Relaxed structures: amorphous Ge5Te65S30

A learned potential made each cell by melting and quenching, and DFT then relaxed it at 0 K.

A cell of the glass, with its volume free (5 Ge, 30 S and 65 Te atoms), relaxed in r2SCAN+rVV10:
100
Lattice="14.8897 0 0 0 14.8897 0 0 0 14.8897" pbc="T T T"
Te 14.151 6.442 0.039
Te 14.729 10.332 0.057
Ge 8.598 12.868 0.145
Ge 10.025 1.243 0.238
Te 0.321 13.05 0.319
S 6.745 11.565 0.376
S 9.222 3.291 0.685
Te 10.817 9.051 0.815
Te 2.397 6.089 0.946
Te 3.102 8.807 0.935
S 0.965 2.985 1.246
S 13.891 2.499 1.399
Te 6.511 5.431 1.358
Te 7.287 8.017 1.642
S 11.206 0.346 1.892
S 9.14 12.462 2.305
Te 4.621 13.277 2.478
Te 4.345 2.59 2.806
Ge 8.725 2.931 2.84
Te 13.537 6.533 2.8
Te 4.996 8.98 2.937
Te 2.786 0.358 3.049
S 7.681 0.939 3.028
Te 14.494 9.715 3.1
S 12.385 10.899 3.093
Ge 9.513 14.52 3.201
S 7.342 4.561 3.529
Te 1.379 6.142 3.529
S 10.589 2.92 4.048
Te 10.382 7.454 4.039
Te 1.043 12.248 3.988
Te 13.833 13.918 4.393
Te 5.905 13.105 4.92
Te 13.714 2.977 5.076
Te 12.053 11.84 5.31
S 10.013 14.442 5.329
Te 7.533 10.033 5.399
Te 5.377 2.754 5.465
Te 1.472 3.355 5.55
Te 4.36 6.682 5.513
S 14.067 8.835 5.467
Te 11.722 8.775 6.056
Te 9.842 3.542 6.307
Te 2.642 8.657 6.306
S 4.17 0.926 6.485
Te 8.058 1.046 6.535
Te 12.544 5.081 6.485
Te 8.688 7.732 6.497
Te 4.519 11.269 6.496
Te 0.606 6.756 6.908
Te 8.542 11.771 7.32
S 3.774 5.053 7.394
Te 13.322 0.603 7.589
S 0.281 11.455 7.594
Te 2.15 1.612 7.678
Te 2.546 12.42 8.188
S 6.603 2.487 8.285
S 9.622 0.906 8.497
S 2.32 5.885 8.527
Te 12.446 13.071 8.46
S 14.662 9.768 8.629
Te 14.406 3.828 8.898
S 7.831 8.367 9.011
Te 7.962 4.263 9.061
S 10.912 6.655 9.085
Te 5.692 13.691 9.164
S 11.025 10.332 9.399
Te 6.869 11.124 9.45
Te 12.148 2.486 9.641
Te 9.9 13.742 9.616
Ge 9.849 8.454 9.884
Te 3.427 2.889 10.513
Te 3.395 9.414 10.552
Te 13.186 10.084 10.597
Te 12.796 6.366 10.761
Te 4.599 7.018 10.84
Te 0.855 13.03 11.015
Te 0.758 3.022 11.349
Te 8.769 2.994 11.477
Te 7.029 14.303 11.515
S 11.768 4.391 11.583
S 6.709 1.802 11.774
Te 0.9 6.177 12.078
S 9.664 8.576 12.099
Te 1.082 8.991 12.112
Te 3.06 14.295 12.155
Te 8.458 6.524 12.546
S 4.118 3.891 12.697
Te 13.902 13.902 12.92
Te 5.972 7.454 13.252
S 9.693 12.132 13.255
S 11.521 1.403 13.485
S 5.722 11.305 13.518
Te 11.822 11.079 14.048
Te 3.492 12.271 14.04
Te 12.853 3.393 14.175
Te 1.657 1.376 14.288
Te 4.315 2.083 14.27
S 8.143 0.129 14.579
Te 11.279 6.514 14.746

A cell of the glass, with its volume free (5 Ge, 30 S and 65 Te atoms), relaxed in r2SCAN+rVV10:
100
Lattice="14.835 0 0 0 14.835 0 0 0 14.835" pbc="T T T"
Te 14.683 5.417 0.002
S 14.091 11.729 0.231
Te 11.406 13.888 0.41
Te 4.58 2.706 0.549
Te 11.462 10.941 0.585
Te 13.295 7.698 0.695
S 8.92 10.572 0.676
Te 2.94 6.167 0.804
S 9.201 14.381 0.755
Te 10.621 6.805 0.926
Te 3.661 9.928 0.86
Te 5.175 12.848 1.008
Te 7.653 5.424 1.148
Te 0.05 2.5 1.231
Te 5.32 7.686 1.353
Te 8.481 2.781 1.668
Te 11.194 3.178 2.018
Te 5.804 0.47 2.111
Te 1.016 14.802 2.074
Te 7.943 11.994 2.327
S 12.395 14.5 2.704
Te 2.521 3.64 2.986
Te 0.058 9.566 3.361
S 6.295 10.449 3.398
S 2.086 7.594 3.508
Te 10.536 8.363 3.546
Te 12.494 11.065 3.502
Te 1.843 11.654 3.799
Te 12.963 6.619 3.923
Te 10.664 0.644 3.986
S 8.251 7.453 4.135
Te 1.051 5.68 4.504
Te 8.852 4.181 4.672
Te 4.319 14.8 4.685
S 4.85 6.065 4.822
S 13.473 3.299 4.901
Ge 7.439 9.363 4.991
Te 6.424 2.811 5.092
Te 14.445 0.945 5.228
Te 6.697 13.44 5.302
Te 4.109 8.292 5.391
Te 2.057 2.229 5.48
S 9.017 10.734 5.721
Te 0.745 12.843 6.126
Te 10.604 13.44 6.067
S 12.116 3.532 6.369
Te 10.728 9.004 6.527
Te 13.146 11.232 6.512
Te 12.982 6.935 6.685
S 6.149 8.87 6.745
Te 7.531 0.93 6.855
Te 4.936 4.815 6.97
Te 8.8 5.595 7.066
Te 4.726 11.918 7.138
S 3.563 14.009 7.119
Te 0.068 9.073 7.174
Te 2.984 6.774 8.109
Te 11.589 0.04 8.152
S 0.186 4.649 8.285
Te 2.28 10.997 8.467
Te 13.172 3.056 8.569
Te 8.787 3.242 8.6
S 2.763 1.919 8.711
S 7.828 13.537 8.897
Te 8.72 11.277 9.065
S 14.714 14.486 9.427
Ge 1.691 3.671 9.618
Te 11.47 5.432 9.736
S 7.138 7.54 10.031
Te 9.528 0.031 10.113
Te 6.46 3.976 10.062
Te 3.144 8.95 10.075
S 2.976 5.383 10.234
Ge 1.665 0.71 10.296
Te 10.363 8.075 10.366
Te 5.755 1.454 10.856
S 11.884 1.509 11.07
Te 14.612 7.398 11.107
Te 12.71 9.419 11.141
S 3.038 14.127 11.206
Ge 13.315 14.71 11.205
S 0.879 2.558 11.379
S 8.749 11.294 11.493
S 0.543 11.304 11.577
S 12.329 12.741 11.743
Te 13.094 5.322 12.113
S 6.943 10.672 12.148
Te 7.134 8.129 12.233
S 2.299 10.733 12.423
Te 9.236 3.199 12.694
S 9.548 8.089 12.695
Te 7.715 0.922 12.908
S 14.634 14.757 13.036
Ge 14.158 12.537 13.071
Te 3.755 0.868 13.212
Te 7.104 4.849 13.263
Te 2.004 8.607 13.837
S 3.613 4.717 13.895
Te 12.37 2.198 14.546
Te 2.512 13.662 14.829

A cell of the glass, with its volume free (5 Ge, 30 S and 65 Te atoms), relaxed in r2SCAN+rVV10:
100
Lattice="14.8884 0 0 0 14.8884 0 0 0 14.8884" pbc="T T T"
S 3.602 13.087 0.077
Te 0.847 9.176 0.197
S 8.791 10.596 0.168
Te 0.088 11.821 0.26
S 6.144 0.325 0.418
S 10.592 7.629 0.678
S 11.758 6.027 0.825
Te 10.208 1.228 0.864
Te 10.827 11.666 1.025
Te 7.949 3.612 1.117
Te 2.445 2.045 1.34
Te 3.349 9.114 1.484
Te 12.215 9.376 1.714
Te 6.118 5.805 1.781
S 0.624 0.555 1.998
S 13.603 11.809 2.217
Te 3.461 12.17 2.41
Te 1.12 5.406 2.576
Te 6.42 9.456 2.618
Te 6.329 0.448 2.914
Te 10.156 4.554 3.115
Te 8.299 7.312 3.069
Te 6.9 12.369 3.181
S 13.094 2.385 3.379
Te 11.366 0.586 3.518
Te 0.675 8.011 3.467
S 14.818 1.34 3.745
Te 3.739 14.857 3.654
Te 3.444 4.848 4.182
Te 9.454 12.709 4.276
Te 12.451 5.7 4.56
Te 8.88 2.931 4.93
Te 0.178 12.452 4.958
Te 10.411 9.404 5.056
Te 3.505 10.721 5.323
S 7.802 6.685 5.391
Te 5.243 8.532 5.378
Te 6.61 4.535 5.551
Te 0.822 7.055 6.116
Te 12.59 12.248 6.214
Te 5.653 12.288 6.382
Te 5.754 1.663 6.475
Te 13.401 3.398 6.486
Te 11.467 7.308 6.549
Te 12.168 0.079 6.576
Te 2.581 4.2 6.721
Te 8.604 13.829 6.82
Te 2.867 1.463 6.904
Te 14.116 8.967 7.201
Te 8.482 9.631 7.208
Te 1.313 13.012 7.444
Te 14.566 1.025 7.731
S 4.609 8.115 7.75
Te 1.633 10.305 8.294
S 13.363 4.739 8.508
Te 9.612 11.761 8.459
S 10.514 2.528 8.668
S 5.059 11.858 8.708
Te 6.55 2.803 8.944
S 5.902 5.15 8.932
Te 5.9 9.595 9.194
S 7.837 0.134 9.556
Te 8.391 5.369 9.664
Ge 11.876 3.791 9.94
S 13.233 10.478 10.006
S 11.292 14.148 9.996
Ge 9.784 0.929 10.059
Te 4.326 1.047 10.213
Te 12.375 8.114 10.294
S 0.314 10.574 10.421
Te 3.35 7.839 10.764
Te 2.064 3.959 10.977
S 10.912 5.462 10.968
Te 0.873 6.426 11.086
Te 7.99 7.714 11.093
Te 0.605 0.204 11.216
Te 2.906 13.655 11.153
S 13.247 2.599 11.32
S 10.75 11.095 11.919
S 7.005 10.505 11.998
Ge 10.809 13.319 12.04
Te 6.265 1.429 12.153
S 9.8 1.774 12.157
Te 3.289 10.079 12.324
Te 4.596 5.019 12.492
Ge 11.941 1.501 12.774
S 8.793 13.607 12.937
Te 12.598 8.57 13.036
Ge 8.741 11.348 12.96
S 12.419 14.239 13.272
S 0.377 0.894 13.483
S 5.006 2.898 13.627
Te 8.873 4.696 13.563
Te 7.071 6.832 13.654
Te 13.644 6.211 13.832
Te 1.12 3.252 14.047
Te 5.224 9.678 14.254
S 12.003 2.506 14.785
S 5.637 13.325 14.76
Te 3.052 5.59 14.865

A cell of the glass, with its volume free (5 Ge, 30 S and 65 Te atoms), relaxed in r2SCAN+rVV10:
100
Lattice="14.8376 0 0 0 14.8376 0 0 0 14.8376" pbc="T T T"
S 8.613 9.42 0.015
S 11.271 11.86 0.248
Te 0.726 12.371 0.248
S 10.795 6.501 0.325
Te 3.546 0.166 0.765
Te 4.741 7.64 0.782
Ge 9.181 11.42 0.861
Ge 7.1 14.472 1.171
S 14.702 14.473 1.246
Te 13.723 3.077 1.264
Ge 9.698 8.071 1.429
Te 5.372 4.266 1.517
S 8.483 1.25 1.724
Te 3.024 2.914 1.932
Te 0.123 7.043 1.947
S 11.442 9.105 2.422
Te 10.576 14.732 2.388
S 8.124 7.104 2.762
S 6.574 8.436 2.876
S 2.647 9.983 2.926
S 6.049 13.492 2.899
Te 13.341 13.251 2.971
S 8.741 11.529 3.052
Te 11.114 3.115 3.26
Te 2.365 12.349 3.351
Te 0.379 9.186 3.572
S 5.253 0.286 3.857
Ge 10.475 10.436 3.928
Te 1.344 0.728 4.021
S 5.956 4.785 4.037
Te 12.03 5.587 4.12
Te 2.194 4.98 4.277
S 13.904 0 4.728
S 11.925 11.659 5.031
Te 7.137 1.323 5.154
Te 4.429 3.474 5.274
Te 5.669 7.947 5.471
Te 10.809 14.657 5.539
S 9.606 9.22 5.595
Te 6.637 10.577 5.667
Te 9.806 5.779 5.784
Te 3.777 12.598 5.784
Te 10.134 2.546 6.031
S 1.936 1.491 6.195
Te 0.563 3.831 6.351
S 14.616 6.316 6.601
Te 11.811 8.929 6.588
Te 0.083 11.091 6.612
Te 2.688 10.275 6.763
Te 8.946 12.841 6.772
S 1.508 7.243 7.148
Te 7.096 14.792 7.523
S 7.153 5.242 7.629
S 10.983 6.79 7.587
S 4.937 8.172 7.931
S 6.965 10.97 7.928
Te 12.902 0.574 8.188
Te 3.041 4.426 8.248
Te 10.606 1.894 8.999
Te 5.556 6.161 9.027
Te 0.023 12.426 9.047
Te 5.766 2.688 9.089
Te 2.387 14.03 9.237
Te 0.055 2.192 9.278
Ge 1.098 7.294 9.372
S 13.697 7.644 9.367
Te 8.88 9.099 9.567
Te 4.134 11.89 9.596
S 1.643 5.213 10.105
S 2.437 8.78 10.244
Te 8.2 3.941 10.445
Te 11.38 12.615 10.38
Te 4.57 0.956 10.808
Te 10.893 5.22 10.842
Te 8.982 11.337 11.09
Te 13.111 9.068 11.245
Te 10.124 0.093 11.385
Te 0.961 10.485 11.502
S 14.485 14.192 11.604
Te 13.335 2.589 11.684
Te 10.311 7.764 11.656
Te 5.431 12.574 11.986
Te 2.633 2.618 12.367
Te 13.79 5.225 12.479
Te 8.157 2.327 12.703
S 5.836 10.286 12.695
Te 13.681 12.364 12.86
Te 5.248 4.521 13.14
Te 3.379 6.676 13.22
Te 1.786 0.115 13.303
Te 7.325 6.441 13.454
Te 1.431 9.214 14.075
Te 11.72 2.58 14.315
Te 0.856 4.352 14.328
Te 9.2 4.574 14.433
Te 13.742 8.009 14.378
Te 11.166 14.288 14.407
S 5.664 0.725 14.626
S 7.733 12.787 14.665
Te 4.55 10.296 14.784

A cell of the glass, with its volume free (5 Ge, 30 S and 65 Te atoms), relaxed in r2SCAN+rVV10:
100
Lattice="14.9159 0 0 0 14.9159 0 0 0 14.9159" pbc="T T T"
Te 6.828 3.044 0.066
Te 8.963 12.261 0.129
Te 2.184 11.195 0.405
Te 12.708 2.176 0.928
Te 5.009 12.801 1.122
Te 0.896 3.281 1.372
Te 14.711 5.775 1.532
S 8.949 9.153 1.513
Te 11.276 13.537 1.482
Te 12.816 9.133 1.792
S 3.29 3.696 1.925
Te 6.621 5.855 1.959
S 13.408 0.367 2.315
Te 1.749 14.62 2.286
Te 5.467 10.298 2.408
Te 6.079 1.896 2.469
Te 11.131 3.851 2.497
Te 10.508 7.693 2.563
Te 8.477 0.374 2.658
S 3.987 13.902 3.029
S 3.104 7.005 3.183
Te 8.06 10.793 3.255
Te 11.341 11.664 3.547
Te 0.558 11.235 3.58
Ge 3.113 4.858 3.811
Te 13.19 5.329 3.762
Te 5.426 7.508 3.966
Te 14.153 8.795 4.206
S 2.719 10.701 4.46
Te 6.992 3.951 4.558
Te 11.703 1.46 4.717
S 4.714 4.141 5.314
S 1.513 4.513 5.278
S 2.452 0.863 5.371
Te 0.369 2.12 5.383
Te 8.085 8.351 5.457
Te 7.595 0.679 5.589
Te 13.623 14.486 5.767
Te 7.644 12.75 5.866
Te 10.359 12.577 5.98
Te 10.468 5.369 6.135
Te 3.293 12.267 6.28
S 11.271 7.584 6.648
Te 9.943 1.735 6.824
Te 5.781 9.614 6.837
Te 7.846 5.934 6.987
S 14.702 6.878 7.101
S 13.028 10.878 7.058
Te 3.288 6.652 7.187
Te 3.715 1.526 7.318
S 0.007 11.626 7.365
Te 1.493 8.811 7.571
Te 13.029 3.678 7.675
S 3.496 10.602 8.053
S 12.909 14.608 8.065
Ge 12.821 7.121 8.226
S 5.26 7.617 8.154
S 6.051 3 8.575
S 6.568 14.325 8.819
Te 0.632 3.05 8.855
Ge 14.449 13.187 8.945
Te 4.038 14.217 8.995
S 10.026 11.001 9.11
Ge 12.183 10.661 9.151
S 12.336 5.254 9.353
S 1.287 14.121 9.757
Ge 6.831 1.321 9.89
S 6.146 4.504 9.943
S 12.62 8.587 9.951
S 8.938 1.993 10.127
Te 8.851 8.854 10.111
Te 6.627 10.419 10.179
Te 0.702 8.515 10.509
S 13.314 12.037 10.511
Te 8.458 4.37 11.04
Te 3.091 5.474 10.965
S 7.286 6.935 11.322
Te 9.661 14.03 11.34
Te 0.454 3.906 11.485
Te 12.854 2.211 11.617
Te 3.21 8.228 11.625
Te 3.728 2.065 11.817
S 5.98 1.189 11.947
S 11.317 6.276 12.086
S 4.749 12.752 12.349
Te 2.627 11.63 12.566
Te 10.25 11.688 12.679
Te 11.081 3.965 12.86
Te 1.106 14.401 12.89
Te 6.127 10.691 12.972
Te 4.428 4.455 13.246
Te 10.648 0.711 13.385
Te 0.047 7.885 13.369
Te 7.744 7.945 13.449
Te 12.226 7.482 13.977
Te 14.662 10.745 13.977
S 14.306 13.525 14.15
Te 8.031 0.164 14.655
Te 2.795 0.712 14.802
Te 5.382 7.221 14.756

A cell of the glass, with its volume free (5 Ge, 30 S and 65 Te atoms), relaxed in r2SCAN+rVV10:
100
Lattice="14.9258 0 0 0 14.9258 0 0 0 14.9258" pbc="T T T"
Te 8.559 1.903 0.324
Te 11.293 13.611 0.366
S 14.891 7.098 0.536
Ge 6.133 12.292 0.552
S 7.221 8.173 1.157
Te 1.34 2.167 1.297
S 3.695 7.306 1.391
Te 12.873 11.268 1.399
S 2.038 11.34 1.624
S 7.985 11.572 1.612
Te 12.18 1.516 1.762
S 4.923 13.617 1.89
Te 9.087 13.661 2.015
Te 13.015 4.186 2.098
Te 6.52 1.933 2.163
S 9.802 5.528 2.43
Te 14.502 0.376 2.839
Ge 8.07 6.82 2.78
Te 11.822 7.069 2.785
Te 14.284 8.925 2.77
Te 2.934 3.609 3.038
Ge 3.713 12.059 2.961
Te 10.244 9.383 3.077
S 6.325 5.6 3.419
Te 2.846 7.801 3.598
S 5.001 10.351 3.593
Te 1.187 5.547 3.984
Te 12.758 13.08 4.248
Te 7.325 3.505 4.297
S 8.52 8.306 4.404
S 2.57 13.164 4.545
Te 13.228 3.948 5.262
Te 13.749 10.005 5.279
Te 11.493 1.683 5.631
Te 9.864 14.013 5.73
Te 3.72 0.378 5.808
Te 1.916 10.789 5.833
Te 7.508 0.607 5.863
Te 4.028 5.279 6.035
Te 4.804 10.406 6.157
Te 10.583 10.68 6.248
Te 11.687 6.213 6.281
S 5.928 12.44 6.29
Te 14.47 7.548 6.541
Te 14.269 13.225 6.626
S 2.049 8.362 6.669
Te 1.336 2.271 6.785
Te 8.246 5.262 7.092
Te 13.466 0.827 7.402
Te 3.982 2.955 7.498
Te 10.099 8.459 7.789
Te 0.222 4.641 7.945
Te 5.827 6.338 7.995
Te 4.531 13.922 8.209
Te 10.458 12.622 8.267
Te 7.103 1.15 8.606
Te 9.25 3.064 8.625
S 3.787 10.63 8.835
S 0.727 14.148 9.017
Te 12.141 5.325 9.075
Te 3.409 8.262 9.259
Te 7.581 10.31 9.464
S 13.748 10.416 9.487
Te 1.987 4.996 10.106
Te 3.144 0.517 10.265
Te 11.429 0.969 10.261
Te 11.35 10.403 10.26
S 14.502 13.47 10.55
Te 7.083 7.73 10.597
Te 10.223 6.342 10.838
S 14.835 11.456 10.845
Te 5.515 11.573 10.752
Te 0.571 7.236 10.875
S 4.833 8.065 11.343
Te 9.587 14.16 11.393
Te 5.502 1.479 11.527
Te 8.871 3.972 11.532
Te 5.224 4.25 11.473
S 13.789 6.01 12.011
Te 14.696 2.341 12.119
Te 11.868 2.78 12.365
Te 11.427 12.279 12.408
S 7.402 12.254 12.462
S 2.814 12.573 13.032
S 2.398 5.658 13.477
S 2.065 9.283 13.493
Te 9.431 9.674 13.505
S 6.604 13.636 13.744
Te 14.754 0.236 13.955
S 11.603 8.568 14.002
Te 5.455 4.732 14.138
Te 14.815 4.938 14.051
S 12.962 10.051 14.148
S 8.013 7.826 14.227
Te 8.269 4.585 14.447
Te 2.471 14.595 14.389
Ge 3.031 10.966 14.584
S 12.335 4.745 14.672
Ge 2.075 7.424 14.778
S 5.182 10.395 14.838
